Relaxed surfaces of Re3TaN6 (P63/mcm)

Miller indices refer to the conventional cell with roughly a = 4.9 Å, c = 10.4 Å. A slab's termination, or an adsorbate's site, needn't be the most stable one. Unless it was free, the lattice is the bulk crystal's, which may come from another functional.

A (0001) slab with N10Re6 beyond the crystal's formula (N34Re18Ta4), relaxed in r2SCAN:
56
Lattice="4.9511 0 0 0 8.5755 0 0 0 27.7897" pbc="T T F"
N 0.837 1.382 7.531
N 3.312 2.871 7.503
N 0.831 4.341 7.527
N 3.278 5.753 7.55
N 3.315 8.524 7.56
Re 1.706 0.033 8.687
Re 4.124 1.458 8.708
Re 1.651 2.861 8.684
Re 4.142 4.295 8.717
Re 1.66 5.719 8.694
Re 4.068 7.115 8.748
N 0.835 7.163 9.91
N 3.334 0.029 10.021
N 0.819 1.442 9.985
N 3.272 2.898 9.966
N 0.851 4.286 9.98
N 3.277 5.663 10.015
Ta 0.044 8.566 11.168
Ta 2.458 4.285 11.345
N 4.191 1.348 12.624
N 4.024 4.271 12.648
N 4.193 7.204 12.608
N 1.661 2.881 12.668
N 1.665 5.659 12.672
N 1.636 8.562 12.656
Re 0.856 1.429 13.895
Re 3.342 2.719 13.895
Re 0.691 4.266 13.895
Re 3.36 5.842 13.895
Re 0.855 7.119 13.895
Re 3.335 8.562 13.895
N 1.661 2.881 15.121
N 4.024 4.271 15.142
N 1.665 5.659 15.118
N 1.636 8.562 15.134
N 4.191 1.348 15.166
N 4.193 7.204 15.182
Ta 2.458 4.285 16.445
Ta 0.044 8.566 16.622
N 3.334 0.029 17.769
N 0.819 1.442 17.804
N 3.272 2.898 17.824
N 0.851 4.286 17.81
N 3.277 5.663 17.775
N 0.835 7.163 17.88
Re 4.068 7.115 19.042
Re 1.706 0.033 19.102
Re 4.124 1.458 19.081
Re 1.651 2.861 19.106
Re 4.142 4.295 19.073
Re 1.66 5.719 19.095
N 3.278 5.753 20.24
N 3.315 8.524 20.23
N 0.837 1.382 20.259
N 3.312 2.871 20.286
N 0.831 4.341 20.262

A (0001) slab with N6Re3 beyond the crystal's formula (N18Re9Ta2), relaxed in r2SCAN:
29
Lattice="4.9511 0 0 -2.4755 4.2878 0 0 0 27.7897" pbc="T T F"
N 3.307 0 7.516
N 0.822 1.424 7.516
N -1.653 2.864 7.516
Re 1.674 0 8.706
Re -0.837 1.45 8.706
Re 1.639 2.838 8.706
N 3.32 0 9.991
N 0.816 1.413 9.991
N -1.66 2.875 9.991
Ta 0 0 11.2
N 1.589 0 12.658
N -0.794 1.376 12.658
N 1.681 2.912 12.658
Re 3.255 0 13.895
Re 0.848 1.469 13.895
Re -1.628 2.819 13.895
N 1.589 0 15.131
N -0.794 1.376 15.131
N 1.681 2.912 15.131
Ta 0 0 16.589
N 3.32 0 17.798
N 0.816 1.413 17.798
N -1.66 2.875 17.798
Re 1.674 0 19.083
Re -0.837 1.45 19.083
Re 1.639 2.838 19.083
N 3.307 0 20.273
N 0.822 1.424 20.273
N -1.653 2.864 20.273

A (0001) slab with N4Re3 beyond the crystal's formula (N16Re9Ta2), relaxed in r2SCAN:
27
Lattice="4.9511 0 0 -2.4755 4.2878 0 0 0 27.7897" pbc="T T F"
N 3.316 0.002 7.548
N -1.656 2.873 7.548
Re 4.06 1.449 8.706
Re 1.655 2.866 8.719
Re -0.776 4.241 8.706
N 0.809 1.401 9.891
N 3.296 2.856 10.034
N 0.825 4.283 10.034
Ta 0.002 0.003 11.152
N 1.605 0.028 12.659
N -0.778 1.404 12.659
N 1.694 2.935 12.665
Re 3.281 0.029 13.895
Re 0.856 1.483 13.895
Re -1.616 2.856 13.895
N 1.605 0.028 15.131
N -0.778 1.404 15.131
N 1.694 2.935 15.125
Ta 0.002 0.003 16.638
N 3.296 2.856 17.756
N 0.825 4.283 17.756
N 0.809 1.401 17.899
Re 4.06 1.449 19.084
Re 1.655 2.866 19.071
Re -0.776 4.241 19.084
N 3.316 0.002 20.242
N -1.656 2.873 20.242
